Relaxed point defects in Nb5N6 (P63/mcm)

Each is one defect in a periodic cell, named by the atoms that it adds and removes. Nearby atoms may have rearranged, and its site needn't be the most stable one. Unless it was free, the lattice is the bulk crystal's, which may come from another functional.

One interstitial Ne atom (N36Nb30Ne), relaxed in r2SCAN with the lattice free:
67
Lattice="-7.8324 -4.522 0 7.8324 -4.522 0 0 0 10.439" pbc="T T T"
Nb 0 -5.969 0.027
Nb 0 -3.075 0.027
Nb -5.169 -2.984 0.027
Nb 5.169 -2.984 0.027
Nb -2.663 -1.538 0.027
Nb 2.663 -1.538 0.027
Ne 0 0 0.028
N 0.935 -7.425 1.343
N -1.716 -6.073 1.302
N 3.491 -6.046 1.338
N -4.401 -4.522 1.302
N 0.851 -4.522 1.338
N 5.963 -4.522 1.343
N -1.716 -2.971 1.302
N 3.491 -2.998 1.338
N 0.935 -1.619 1.343
Nb -3.455 -5.985 2.646
Nb -0.921 -4.522 2.646
Nb -3.455 -3.059 2.646
Nb -0.848 -7.576 2.653
Nb 1.767 -5.983 2.661
Nb -6.137 -4.522 2.653
Nb 4.298 -4.522 2.661
Nb 1.767 -3.061 2.661
Nb -0.848 -1.468 2.653
N 0.89 -7.503 3.981
N -1.72 -6.066 3.977
N 3.503 -6.067 3.987
N -4.393 -4.522 3.977
N 0.826 -4.522 3.987
N 6.053 -4.522 3.981
N -1.72 -2.979 3.977
N 3.503 -2.977 3.987
N 0.89 -1.541 3.981
Nb 0 -6.028 5.247
Nb -5.22 -3.014 5.247
Nb 0 -3.016 5.247
Nb 5.22 -3.014 5.247
Nb -2.612 -1.508 5.247
Nb 2.612 -1.508 5.247
N -0.89 -7.502 6.513
N -3.503 -6.068 6.506
N 1.72 -6.066 6.516
N -6.052 -4.522 6.513
N -0.826 -4.522 6.506
N 4.393 -4.522 6.516
N -3.503 -2.976 6.506
N 1.72 -2.978 6.516
N -0.89 -1.542 6.513
Nb 0.848 -7.576 7.841
Nb -1.768 -5.983 7.833
Nb 3.455 -5.985 7.848
Nb -4.297 -4.522 7.833
Nb 0.921 -4.522 7.848
Nb 6.137 -4.522 7.841
Nb -1.768 -3.062 7.833
Nb 3.455 -3.059 7.848
Nb 0.848 -1.468 7.841
N -0.935 -7.425 9.151
N 1.715 -6.073 9.192
N -3.491 -6.046 9.156
N -5.963 -4.522 9.151
N -0.851 -4.522 9.156
N 4.401 -4.522 9.192
N -3.491 -2.998 9.156
N 1.715 -2.971 9.192
N -0.935 -1.619 9.151
